Relaxed structures from a DFT study of interstitial H in amorphous Ga-Zn oxide (Ga:Zn = 5:1)

They can include metastable forms and reference structures, such as a clean host or a free molecule. Learned potentials proposed many of the starting structures, and made any amorphous part.

A periodic cell (Ga60HO102Zn12, charge +1), relaxed in HSE06:
175
Lattice="12.7669 0 0 0 12.7669 0 0 0 12.7669" pbc="T T T"
O 7.556 0.45 0.142
O 12.221 12.162 0.126
O 10.981 3.905 0.193
O 0.784 5.183 0.206
Ga 3.694 7.031 0.163
O 5.302 11.459 0.191
O 11.986 9.185 0.299
O 0.542 2.188 0.361
Ga 5.882 9.752 0.414
Ga 11.775 1.123 0.525
Ga 7.139 2.245 0.582
Ga 1.2 8.959 0.562
O 2.666 0.258 0.719
Ga 1.256 11.78 0.691
Zn 10.934 10.85 0.808
O 10.556 6.534 0.939
O 5.888 3.944 1.018
O 4.628 8.528 1.002
O 7.598 9.768 1.138
O 2.818 3.077 1.244
O 8.077 5.961 1.327
Zn 8.271 11.828 1.375
Zn 4.321 12.514 1.504
O 3.035 6.074 1.597
Ga 1.737 1.586 1.719
Ga 11.468 7.987 1.748
O 0.559 7.637 1.811
Ga 4.501 3.042 1.899
O 1.68 10.274 1.859
Ga 11.227 3.615 1.984
Ga 1.101 5.869 1.958
O 0.661 0.085 2.222
O 5.183 1.378 2.209
O 11.091 1.784 2.163
Ga 6.661 5.226 2.237
O 10.148 9.342 2.23
O 7.875 2.156 2.325
O 12.75 4.331 2.643
Ga 9.637 6.132 2.607
O 10.067 11.933 2.607
Ga 8.176 8.893 2.695
Ga 4.876 8.173 2.808
O 9.827 4.33 2.946
O 5.353 6.404 2.862
O 7.135 12.11 2.997
O 4.339 11.329 3.093
Ga 6.702 1.09 3.266
O 6.316 9.142 3.335
Ga 2.741 10.428 3.341
Ga 3.66 5.619 3.369
O 11.233 7.008 3.359
Ga 10.439 0.725 3.562
O 1.564 2.066 3.637
O 4.307 3.878 3.552
O 8.493 7.252 3.564
O 1.782 5.527 3.707
O 7.001 4.243 3.766
O 3.415 8.746 3.789
Ga 10.275 10.494 3.819
Ga 6 10.901 3.758
Ga 8.608 3.272 3.894
Ga 0.914 0.327 3.982
Ga 0.776 3.712 4.233
O 8.67 9.64 4.437
O 11.969 0.421 4.62
O 9.172 1.579 4.607
O 1.862 11.611 4.587
O 11.758 9.761 4.705
Ga 11.856 7.888 4.816
O 6.266 1.738 4.944
Ga 5.541 3.523 4.908
O 11.973 3.129 5.241
O 3.738 6.315 5.162
Ga 8.75 7.949 5.364
O 6.541 11.05 5.515
O 10.042 11.539 5.452
O 9.054 4.037 5.612
Ga 1.902 6.13 5.583
O 0.552 7.349 5.7
Zn 3.732 8.381 5.723
O 1.617 4.305 5.854
O 10.447 7.491 5.998
Ga 8.399 10.958 6.11
Ga 12.131 1.427 6.187
O 4.159 2.545 6.235
O 3.76 10.319 6.165
O 7.506 7.051 6.331
Ga 11.686 10.892 6.319
Ga 10.662 3.76 6.352
O 6.079 4.442 6.396
Ga 2.143 11.126 6.37
Zn 8.608 1.388 6.643
Zn 7.91 5.173 6.612
Zn 5.153 6.079 6.563
Ga 5.581 1.486 6.731
O 1.165 1.625 6.696
Ga 2.457 2.954 6.814
O 0.728 10.058 6.81
Ga 5.302 10.958 6.842
O 5.112 8.004 7.067
O 8.432 9.343 7.097
O 2.542 7.577 7.2
O 12.234 12.511 7.156
O 10.589 1.999 7.264
O 8.136 12.32 7.376
O 5.106 12.662 7.538
O 10.96 5.001 7.639
Ga 10.994 6.842 7.649
Ga 0.93 8.398 7.624
Ga 6.836 8.369 7.605
O 7.01 2.095 7.681
O 2.46 12.337 7.692
O 10.949 10.259 7.886
Ga 0.889 0.322 8.263
O 6.132 10.199 8.297
O 12.507 7.337 8.409
O 2.501 3.648 8.501
Zn 6.447 3.789 8.524
O 4.665 5.754 8.469
O 8.037 4.887 8.565
Ga 3.726 7.358 8.628
Ga 9.591 9.331 8.762
O 9.706 7.446 8.867
Ga 3.862 12.536 8.933
Ga 7.496 11.805 9.028
Ga 11.017 1.538 9.116
O 0.072 1.668 9.226
O 7.058 7.624 9.258
Ga 11.658 11.127 9.402
Zn 10.881 4.487 9.468
O 1.507 8.848 9.532
Ga 3.569 4.725 9.559
Ga 8.368 6.325 9.596
O 0.628 11.642 9.568
Zn 1.077 3.251 9.709
O 3.42 1.205 9.824
H 8.229 1.38 9.804
O 2.542 6.27 9.818
O 8.481 10.43 9.757
O 3.574 10.948 9.831
O 10.658 12.633 9.826
O 9.988 2.8 9.924
O 4.509 8.361 9.952
Ga 5.236 10.082 10.001
O 8.1 0.51 10.206
O 5.199 3.767 10.17
O 5.983 11.88 10.219
O 10.979 9.689 10.288
Ga 1.846 10.466 10.329
O 12.51 4.328 10.502
Ga 1.283 7.316 10.586
Ga 5.973 7.444 10.794
Ga 4.2 2.342 10.94
O 9.962 5.328 11.144
O 2.723 3.532 11.166
O 7.47 6.203 11.283
O 12.354 7.028 11.307
Ga 9.533 0.001 11.352
O 6.352 9.254 11.447
Ga 11.188 8.419 11.519
Zn 8.421 9.737 11.619
Ga 9.712 3.224 11.739
Zn 6.283 4.625 11.769
O 4.96 6.283 11.865
O 9.407 8.097 11.859
Ga 6.106 12.732 11.86
Ga 11.906 5.278 11.979
O 5.387 1.653 12.141
O 7.916 3.358 12.123
O 1.558 10.456 12.123
O 10.268 1.424 12.24
O 2.186 7.813 12.217
O 9.37 11.302 12.439
Ga 9.001 6.377 12.476
Ga 1.649 3.627 12.643

A periodic cell (Ga60HO102Zn12, charge +1), relaxed in r2SCAN:
175
Lattice="12.7669 0 0 0 12.7669 0 0 0 12.7669" pbc="T T T"
Ga 3.687 7.051 0.135
O 5.457 11.528 0.058
O 12.232 12.152 0.109
O 10.931 3.946 0.169
O 0.781 5.204 0.205
O 7.605 0.502 0.296
O 0.531 2.206 0.346
O 11.988 9.192 0.286
Ga 5.892 9.797 0.373
Ga 11.784 1.107 0.53
Ga 1.204 8.962 0.536
Ga 7.158 2.278 0.604
O 2.688 0.266 0.691
Ga 1.27 11.786 0.674
Zn 10.944 10.851 0.813
O 10.584 6.52 0.935
O 5.91 3.971 1.025
O 4.62 8.569 0.96
O 2.822 3.091 1.191
O 7.588 9.742 1.155
Zn 4.418 12.543 1.337
O 8.107 5.964 1.37
Zn 8.289 11.796 1.386
O 3.023 6.1 1.578
Ga 1.754 1.6 1.692
Ga 11.472 8 1.742
Ga 4.5 3.044 1.846
O 0.564 7.654 1.804
O 1.666 10.289 1.845
Ga 11.206 3.625 1.967
Ga 1.087 5.881 1.957
O 0.669 0.114 2.205
O 5.188 1.39 2.204
O 11.08 1.792 2.154
O 10.141 9.329 2.231
Ga 6.67 5.256 2.265
O 7.884 2.223 2.376
O 12.732 4.348 2.628
Ga 9.65 6.136 2.649
O 10.092 11.933 2.605
Ga 8.153 8.874 2.722
O 5.351 6.435 2.832
Ga 4.857 8.211 2.77
O 9.833 4.332 2.99
O 4.375 11.336 2.974
O 7.178 12.093 3.02
Ga 6.726 1.069 3.232
Ga 3.651 5.65 3.332
Ga 2.757 10.484 3.306
O 11.242 7.002 3.351
O 6.302 9.126 3.387
O 4.251 3.881 3.496
Ga 10.445 0.729 3.568
O 1.58 2.107 3.619
O 8.47 7.23 3.613
O 1.774 5.545 3.711
O 6.962 4.271 3.808
O 3.39 8.778 3.751
Ga 10.268 10.49 3.819
Ga 5.993 10.907 3.752
Ga 8.588 3.285 3.93
Ga 0.932 0.366 3.973
Ga 0.783 3.751 4.224
O 8.67 9.632 4.448
O 11.983 0.42 4.621
O 9.195 1.591 4.639
O 1.893 11.659 4.578
O 11.755 9.761 4.704
Ga 5.479 3.444 4.795
Ga 11.838 7.888 4.816
O 6.265 1.715 4.923
O 3.78 6.351 5.108
O 11.985 3.138 5.241
Ga 8.707 7.928 5.419
O 6.549 11.071 5.511
O 10.039 11.558 5.453
Ga 1.94 6.162 5.611
O 9.011 4.057 5.659
O 0.541 7.354 5.691
Zn 3.697 8.439 5.678
O 1.646 4.326 5.858
O 10.427 7.456 5.995
O 3.77 10.358 6.11
Ga 8.396 10.945 6.109
Ga 12.153 1.425 6.193
O 4.225 2.619 6.245
Ga 10.651 3.748 6.34
O 6.035 4.477 6.282
Zn 5.346 6.306 6.341
Ga 11.705 10.905 6.306
O 7.434 6.961 6.366
Ga 2.165 11.181 6.381
Zn 8.677 1.317 6.654
Ga 5.619 1.47 6.721
O 1.206 1.602 6.655
Ga 2.468 2.952 6.793
Zn 7.942 5.113 6.825
O 0.75 10.078 6.794
Ga 5.312 10.952 6.841
H 5.471 4.215 7.029
O 5.105 8.094 7.044
O 2.542 7.564 7.136
O 8.429 9.28 7.053
O 12.248 12.516 7.174
O 10.591 1.99 7.255
O 8.155 12.298 7.406
O 5.101 12.673 7.492
O 7.061 2.134 7.637
O 10.947 4.981 7.641
Ga 11.018 6.823 7.639
Ga 0.93 8.403 7.598
Ga 6.832 8.386 7.679
O 2.509 12.34 7.747
O 10.941 10.248 7.858
O 4.655 5.686 8.247
Ga 0.93 0.32 8.287
O 6.135 10.161 8.285
O 12.553 7.276 8.389
O 2.536 3.594 8.496
Ga 3.771 7.307 8.537
O 8.077 4.807 8.716
O 9.727 7.428 8.848
Ga 9.601 9.305 8.753
Ga 3.985 12.506 9.031
Ga 10.997 1.536 9.119
Zn 6.892 3.371 9.093
Ga 7.51 11.843 9.089
O 0.067 1.682 9.204
O 7.1 7.52 9.264
Ga 11.62 11.157 9.374
Zn 10.978 4.489 9.474
Ga 3.654 4.699 9.471
O 1.488 8.826 9.493
O 0.592 11.654 9.582
Zn 1.119 3.23 9.722
Ga 8.488 6.279 9.728
O 8.432 10.353 9.72
O 3.422 1.202 9.839
O 2.595 6.239 9.758
O 3.519 10.868 9.794
O 10.568 12.635 9.79
O 10.021 2.847 9.913
O 4.538 8.296 9.893
Ga 5.197 10.053 9.977
O 5.781 11.933 10.054
O 5.268 3.739 10.21
O 10.971 9.699 10.266
Ga 1.803 10.445 10.302
O 7.907 0.324 10.458
O 12.573 4.339 10.54
Ga 1.304 7.275 10.526
Ga 6 7.433 10.791
Ga 4.205 2.316 10.986
O 9.937 5.417 11.063
O 2.75 3.54 11.152
O 12.364 7.035 11.277
O 7.466 6.217 11.371
O 6.35 9.26 11.406
Ga 9.47 12.764 11.364
Ga 11.201 8.433 11.501
Zn 8.434 9.743 11.602
Ga 6.367 0.044 11.69
Ga 9.71 3.172 11.724
Zn 6.254 4.669 11.844
O 4.944 6.275 11.847
O 9.417 8.107 11.857
Ga 11.905 5.315 11.993
O 5.461 1.65 12.134
O 7.915 3.37 12.089
O 1.563 10.451 12.107
O 10.292 1.408 12.22
O 2.179 7.807 12.171
Ga 9.018 6.396 12.517
O 9.378 11.274 12.46
Ga 1.631 3.646 12.599

A periodic cell (Ga60HO102Zn12, charge +1), relaxed in HSE06:
175
Lattice="12.7669 0 0 0 12.7669 0 0 0 12.7669" pbc="T T T"
O 5.472 11.53 0.059
O 12.233 12.152 0.132
O 10.938 3.955 0.167
O 0.787 5.186 0.211
Ga 3.703 7.064 0.151
O 7.606 0.508 0.288
O 11.986 9.179 0.284
O 0.535 2.198 0.356
Ga 5.904 9.799 0.37
Ga 11.786 1.106 0.534
Ga 1.198 8.961 0.544
Ga 7.165 2.279 0.601
O 2.684 0.254 0.705
Ga 1.269 11.78 0.681
Zn 10.942 10.842 0.813
O 10.566 6.531 0.947
O 5.909 3.973 1.024
O 4.637 8.576 0.969
O 2.826 3.076 1.199
O 7.594 9.744 1.155
Zn 4.421 12.537 1.339
O 8.101 5.959 1.365
Zn 8.286 11.806 1.389
O 3.028 6.108 1.579
Ga 1.754 1.589 1.699
Ga 11.467 7.999 1.746
Ga 4.505 3.044 1.844
O 0.557 7.646 1.798
O 1.672 10.284 1.848
Ga 11.206 3.63 1.965
Ga 1.09 5.879 1.955
O 0.675 0.106 2.214
O 5.193 1.394 2.192
O 11.079 1.798 2.152
O 10.152 9.343 2.239
Ga 6.669 5.254 2.265
O 7.874 2.228 2.375
O 12.726 4.349 2.635
Ga 9.646 6.14 2.644
O 10.086 11.938 2.625
Ga 8.162 8.886 2.721
O 5.352 6.438 2.831
Ga 4.87 8.216 2.775
O 9.831 4.337 2.983
O 4.375 11.341 2.985
O 7.167 12.104 3.019
Ga 6.72 1.077 3.228
Ga 3.652 5.651 3.327
Ga 2.761 10.488 3.308
O 11.234 7.014 3.355
O 6.31 9.14 3.376
O 4.266 3.89 3.487
Ga 10.446 0.739 3.567
O 1.573 2.097 3.62
O 8.474 7.242 3.599
O 1.779 5.53 3.698
O 6.964 4.266 3.803
O 3.408 8.791 3.752
Ga 10.268 10.496 3.832
Ga 5.996 10.913 3.752
Ga 8.593 3.29 3.928
Ga 0.927 0.359 3.977
Ga 0.778 3.738 4.221
O 8.673 9.63 4.448
O 11.981 0.436 4.621
O 9.194 1.598 4.633
O 1.893 11.657 4.581
O 11.748 9.76 4.721
Ga 5.48 3.442 4.79
Ga 11.838 7.888 4.821
O 6.244 1.713 4.915
O 3.764 6.36 5.098
O 11.99 3.14 5.258
Ga 8.706 7.928 5.409
O 6.55 11.068 5.509
O 10.034 11.545 5.469
Ga 1.931 6.154 5.588
O 9.018 4.056 5.658
O 0.548 7.349 5.676
Zn 3.684 8.447 5.686
O 1.648 4.322 5.844
O 10.421 7.455 5.988
O 3.767 10.364 6.118
Ga 8.393 10.941 6.12
Ga 12.157 1.426 6.198
O 4.219 2.625 6.243
Ga 10.651 3.744 6.346
O 6.022 4.482 6.268
Zn 5.336 6.314 6.323
Ga 11.698 10.896 6.321
O 7.435 6.967 6.354
Ga 2.161 11.177 6.383
Zn 8.672 1.316 6.661
Ga 5.603 1.472 6.715
O 1.206 1.602 6.662
Ga 2.462 2.953 6.791
Zn 7.936 5.115 6.811
O 0.749 10.073 6.799
Ga 5.314 10.957 6.837
H 5.449 4.23 7.008
O 5.108 8.093 7.036
O 2.541 7.572 7.143
O 8.424 9.278 7.054
O 12.254 12.512 7.161
O 10.596 1.988 7.263
O 8.141 12.295 7.411
O 5.083 12.674 7.481
O 7.043 2.134 7.626
O 10.944 4.983 7.639
Ga 11.007 6.821 7.63
Ga 0.936 8.405 7.609
Ga 6.83 8.383 7.675
O 2.496 12.327 7.755
O 10.933 10.26 7.875
O 4.645 5.684 8.224
Ga 0.918 0.302 8.287
O 6.127 10.159 8.278
O 12.531 7.3 8.368
O 2.532 3.596 8.492
Ga 3.779 7.307 8.528
O 8.07 4.813 8.707
O 9.717 7.424 8.839
Ga 9.6 9.298 8.752
Ga 3.981 12.5 9.027
Ga 11.002 1.531 9.126
Zn 6.878 3.381 9.074
Ga 7.512 11.833 9.094
O 0.069 1.665 9.203
O 7.095 7.517 9.258
Ga 3.653 4.701 9.449
Ga 11.608 11.149 9.398
Zn 10.974 4.489 9.474
O 1.486 8.823 9.508
O 0.581 11.638 9.583
Zn 1.128 3.206 9.732
Ga 8.48 6.279 9.722
O 8.43 10.342 9.716
O 3.445 1.204 9.828
O 2.613 6.241 9.767
O 3.519 10.874 9.81
O 10.573 12.637 9.806
O 10.034 2.842 9.923
O 4.547 8.297 9.878
Ga 5.197 10.054 9.97
O 5.785 11.929 10.048
O 5.253 3.753 10.203
O 10.966 9.683 10.272
Ga 1.802 10.445 10.31
O 7.908 0.308 10.463
O 12.575 4.327 10.529
Ga 1.334 7.28 10.549
Ga 6.005 7.444 10.79
Ga 4.208 2.321 10.975
O 9.942 5.42 11.064
O 2.737 3.513 11.158
O 12.385 7.026 11.279
Ga 9.467 0.005 11.375
O 7.472 6.222 11.363
O 6.345 9.263 11.403
Ga 11.209 8.413 11.5
Zn 8.454 9.741 11.599
Ga 6.366 0.047 11.685
Ga 9.717 3.175 11.728
Zn 6.255 4.681 11.85
O 4.959 6.3 11.86
O 9.427 8.098 11.856
Ga 11.927 5.299 11.976
O 5.47 1.657 12.114
O 7.927 3.374 12.1
O 1.552 10.448 12.112
O 10.298 1.412 12.223
O 2.191 7.813 12.19
Ga 9.021 6.392 12.515
O 9.381 11.28 12.462
Ga 1.641 3.631 12.614

A periodic cell (Ga60HO102Zn12, charge +1), relaxed in r2SCAN:
175
Lattice="12.7669 0 0 0 12.7669 0 0 0 12.7669" pbc="T T T"
O 5.453 11.531 0.119
O 12.263 12.192 0.096
O 10.966 3.913 0.164
O 0.802 5.218 0.199
Ga 3.704 7.041 0.163
O 7.614 0.514 0.293
O 0.561 2.212 0.334
O 11.997 9.217 0.304
Ga 11.783 1.155 0.443
Ga 5.875 9.791 0.384
Ga 7.134 2.291 0.583
Ga 1.224 8.975 0.566
O 2.704 0.281 0.685
Ga 1.291 11.802 0.683
Zn 10.978 10.895 0.805
O 10.601 6.515 0.918
O 5.892 3.977 1.026
O 4.619 8.566 0.991
O 7.602 9.745 1.11
O 2.827 3.106 1.237
O 8.112 5.965 1.337
Zn 8.3 11.825 1.388
Zn 4.405 12.55 1.387
O 3.041 6.091 1.605
Ga 1.76 1.601 1.701
Ga 11.482 7.999 1.733
O 0.576 7.661 1.818
Ga 4.508 3.062 1.905
O 1.705 10.296 1.858
Ga 11.243 3.627 1.958
Ga 1.111 5.885 1.96
O 11.1 1.792 2.103
O 0.708 0.097 2.226
O 5.183 1.393 2.225
Ga 6.668 5.265 2.242
O 10.138 9.326 2.234
O 7.865 2.241 2.34
O 0.006 4.338 2.611
Ga 9.656 6.145 2.602
O 10.12 11.926 2.588
Ga 8.179 8.888 2.679
Ga 4.884 8.218 2.799
O 5.363 6.447 2.857
O 9.885 4.355 2.994
O 4.38 11.357 3.033
O 7.199 12.119 3.036
Ga 6.725 1.1 3.243
O 11.251 7.004 3.341
Ga 2.774 10.471 3.339
Ga 3.671 5.651 3.373
O 6.333 9.168 3.362
Ga 10.487 0.736 3.517
O 1.595 2.096 3.631
O 4.321 3.906 3.554
O 8.487 7.248 3.564
O 1.783 5.542 3.722
Ga 8.607 3.29 3.823
O 7.032 4.327 3.798
O 3.421 8.772 3.788
Ga 10.29 10.497 3.809
Ga 6.017 10.936 3.767
Ga 0.959 0.354 3.991
Ga 0.807 3.743 4.218
O 8.676 9.641 4.438
O 9.208 1.602 4.531
O 11.991 0.408 4.604
O 1.896 11.635 4.607
O 11.768 9.767 4.703
Ga 11.857 7.89 4.8
O 6.325 1.769 4.933
Ga 5.558 3.546 4.902
O 11.983 3.133 5.185
O 3.755 6.325 5.168
Ga 8.725 7.926 5.365
O 6.567 11.114 5.55
O 10.033 11.551 5.459
Ga 1.913 6.145 5.618
O 9.003 3.885 5.704
O 0.537 7.353 5.705
Zn 3.744 8.376 5.712
O 1.616 4.315 5.875
O 10.433 7.473 5.965
Ga 8.406 10.877 6.05
Ga 12.122 1.416 6.173
O 4.15 2.524 6.188
O 3.767 10.313 6.152
Ga 10.721 3.785 6.324
O 7.48 7.004 6.317
Ga 11.704 10.889 6.315
Zn 8.558 1.908 6.449
O 6.084 4.413 6.42
Ga 2.163 11.152 6.405
Zn 7.902 5.157 6.647
Zn 5.167 6.054 6.573
Ga 5.564 1.467 6.694
O 1.155 1.617 6.676
Ga 2.459 2.941 6.804
O 0.73 10.074 6.83
Ga 5.297 10.94 6.862
O 5.097 7.984 7.073
O 8.412 9.29 7.074
O 10.601 2.025 7.23
O 2.521 7.555 7.185
O 12.22 12.51 7.167
O 5.136 12.654 7.533
O 7.027 2.065 7.621
O 10.986 5.014 7.611
Ga 10.983 6.853 7.621
Ga 6.824 8.323 7.622
Ga 0.917 8.398 7.632
O 8.258 12.169 7.554
O 2.497 12.368 7.721
O 10.866 10.292 7.862
H 9.172 12.288 7.871
Ga 0.905 0.331 8.269
O 6.12 10.157 8.318
O 12.48 7.338 8.408
O 2.502 3.593 8.507
O 4.636 5.714 8.457
Zn 6.501 3.696 8.596
O 8.052 4.836 8.579
Ga 3.692 7.306 8.623
Ga 9.576 9.284 8.781
O 9.694 7.413 8.851
Ga 3.948 12.499 9.028
Ga 10.974 1.566 9.1
O 0.042 1.659 9.235
Ga 7.365 11.675 9.197
O 7.053 7.537 9.25
Ga 11.591 11.17 9.373
Zn 10.986 4.53 9.453
O 1.461 8.816 9.534
Ga 3.567 4.681 9.572
Ga 8.405 6.261 9.637
O 0.561 11.662 9.573
Zn 1.078 3.22 9.718
O 3.452 10.841 9.724
O 10.477 12.64 9.7
O 2.507 6.226 9.806
O 8.414 10.281 9.798
O 3.393 1.181 9.864
O 10.033 2.891 9.88
O 4.474 8.285 9.96
Ga 5.11 10.021 10.008
O 5.68 11.886 10.128
O 5.228 3.733 10.166
O 10.98 9.698 10.263
Ga 1.755 10.45 10.311
O 7.84 0.214 10.476
O 12.577 4.373 10.523
Ga 1.277 7.286 10.6
Ga 5.979 7.419 10.792
Ga 4.229 2.304 10.965
O 9.949 5.363 11.089
O 2.768 3.541 11.166
Ga 9.431 0.004 11.348
O 7.469 6.2 11.316
O 12.342 7.045 11.318
O 6.308 9.247 11.42
Ga 11.193 8.453 11.523
Ga 6.34 0.031 11.732
Ga 9.698 3.232 11.682
Zn 8.42 9.729 11.697
Zn 6.274 4.621 11.77
O 4.954 6.258 11.869
O 9.421 8.1 11.878
Ga 11.905 5.306 12.002
O 10.291 1.428 12.139
O 5.465 1.656 12.143
O 7.925 3.407 12.127
O 1.567 10.461 12.12
O 2.193 7.815 12.212
Ga 9.015 6.375 12.475
O 9.404 11.293 12.47
Ga 1.665 3.66 12.623

A periodic cell (Ga60HO102Zn12, charge +1), relaxed in HSE06:
175
Lattice="12.7669 0 0 0 12.7669 0 0 0 12.7669" pbc="T T T"
O 5.471 11.534 0.122
O 12.266 12.198 0.117
O 10.987 3.904 0.173
O 0.809 5.202 0.203
Ga 3.722 7.055 0.179
O 7.623 0.521 0.28
O 0.572 2.203 0.335
O 11.996 9.207 0.308
Ga 11.787 1.162 0.442
Ga 5.885 9.794 0.379
Ga 7.144 2.294 0.572
Ga 1.221 8.976 0.579
O 2.703 0.27 0.697
Ga 1.291 11.798 0.691
Zn 10.982 10.894 0.808
O 10.592 6.523 0.93
O 5.894 3.981 1.022
O 4.637 8.574 1.001
O 7.611 9.743 1.1
O 2.835 3.092 1.236
O 8.11 5.957 1.325
Zn 8.301 11.836 1.389
Zn 4.41 12.545 1.389
O 3.048 6.098 1.605
Ga 1.764 1.591 1.703
Ga 11.479 7.998 1.738
O 0.571 7.653 1.815
Ga 4.514 3.064 1.897
O 1.714 10.293 1.864
Ga 11.248 3.627 1.963
Ga 1.116 5.883 1.954
O 11.105 1.793 2.102
O 0.719 0.091 2.234
O 5.186 1.399 2.213
Ga 6.669 5.266 2.237
O 10.145 9.337 2.244
O 7.857 2.246 2.332
O 0.004 4.338 2.62
Ga 9.655 6.147 2.592
O 10.117 11.928 2.607
Ga 8.192 8.9 2.672
Ga 4.901 8.224 2.805
O 5.366 6.45 2.855
O 9.885 4.359 2.985
O 4.383 11.363 3.044
O 7.19 12.129 3.032
Ga 6.721 1.108 3.233
O 11.242 7.018 3.346
O 6.346 9.184 3.344
Ga 2.782 10.475 3.342
Ga 3.674 5.652 3.367
Ga 10.492 0.741 3.515
O 4.335 3.915 3.541
O 8.49 7.256 3.543
O 1.592 2.087 3.629
O 1.79 5.527 3.706
Ga 8.612 3.292 3.81
O 7.04 4.323 3.786
O 3.443 8.785 3.79
Ga 10.29 10.499 3.823
Ga 6.021 10.942 3.766
Ga 0.956 0.349 3.994
Ga 0.805 3.728 4.213
O 8.68 9.634 4.442
O 9.207 1.61 4.517
O 11.991 0.424 4.603
O 1.897 11.634 4.61
O 11.76 9.766 4.721
Ga 11.859 7.891 4.804
O 6.309 1.768 4.921
Ga 5.563 3.544 4.886
O 11.988 3.137 5.199
O 3.732 6.331 5.159
Ga 8.729 7.918 5.344
O 6.567 11.109 5.548
O 10.026 11.538 5.473
Ga 1.898 6.134 5.586
O 9.011 3.883 5.7
O 0.545 7.347 5.692
Zn 3.73 8.382 5.722
O 1.619 4.308 5.858
O 10.43 7.473 5.958
Ga 8.401 10.867 6.06
Ga 12.125 1.419 6.177
O 4.142 2.527 6.185
O 3.763 10.32 6.161
Ga 10.723 3.786 6.33
O 7.5 7.009 6.311
Ga 11.694 10.882 6.333
Zn 8.56 1.924 6.438
O 6.071 4.421 6.395
Ga 2.157 11.149 6.406
Zn 7.883 5.15 6.63
Zn 5.132 6.046 6.568
Ga 5.55 1.468 6.681
O 1.154 1.613 6.683
Ga 2.453 2.938 6.801
O 0.727 10.073 6.835
Ga 5.295 10.948 6.858
O 5.103 7.976 7.053
O 8.405 9.291 7.084
O 10.606 2.028 7.234
O 2.519 7.575 7.2
O 12.218 12.509 7.156
O 5.111 12.659 7.517
O 7.014 2.065 7.599
O 10.982 5.019 7.61
Ga 10.967 6.854 7.613
Ga 6.819 8.322 7.603
Ga 0.92 8.405 7.65
O 8.249 12.151 7.569
O 2.479 12.353 7.734
O 10.853 10.305 7.881
H 9.159 12.275 7.879
Ga 0.888 0.313 8.269
O 6.106 10.159 8.311
O 4.61 5.713 8.446
O 12.45 7.374 8.389
O 2.494 3.593 8.502
Zn 6.512 3.677 8.606
O 8.043 4.838 8.568
Ga 3.685 7.303 8.626
O 9.68 7.408 8.848
Ga 9.57 9.28 8.785
Ga 3.941 12.497 9.025
Ga 10.971 1.562 9.104
O 0.036 1.642 9.232
O 7.025 7.539 9.234
Ga 7.364 11.655 9.207
Ga 11.574 11.166 9.399
Zn 10.984 4.532 9.456
Ga 3.555 4.677 9.562
Ga 8.368 6.276 9.603
O 1.452 8.815 9.555
O 0.545 11.648 9.578
Zn 1.08 3.197 9.721
O 3.447 10.853 9.749
O 10.476 12.645 9.718
O 2.513 6.227 9.823
O 8.406 10.261 9.806
O 3.418 1.186 9.858
O 10.041 2.889 9.886
O 4.472 8.289 9.948
Ga 5.103 10.023 10
O 5.681 11.883 10.121
O 5.223 3.745 10.165
O 10.973 9.685 10.271
Ga 1.749 10.453 10.322
O 7.838 0.195 10.479
O 12.582 4.362 10.515
Ga 1.301 7.293 10.63
Ga 5.976 7.435 10.791
Ga 4.238 2.31 10.958
O 9.98 5.345 11.121
O 2.767 3.53 11.166
O 7.483 6.206 11.293
O 12.36 7.037 11.325
Ga 9.422 0.018 11.363
O 6.294 9.251 11.416
Ga 11.204 8.437 11.524
Ga 6.34 0.032 11.727
Ga 9.713 3.245 11.687
Zn 8.443 9.727 11.707
Zn 6.283 4.634 11.772
O 4.975 6.285 11.885
O 9.434 8.091 11.88
Ga 11.919 5.289 11.992
O 10.296 1.435 12.141
O 5.479 1.663 12.127
O 7.937 3.412 12.129
O 1.554 10.459 12.129
O 2.207 7.824 12.234
Ga 9.024 6.368 12.468
O 9.411 11.304 12.474
Ga 1.676 3.649 12.63
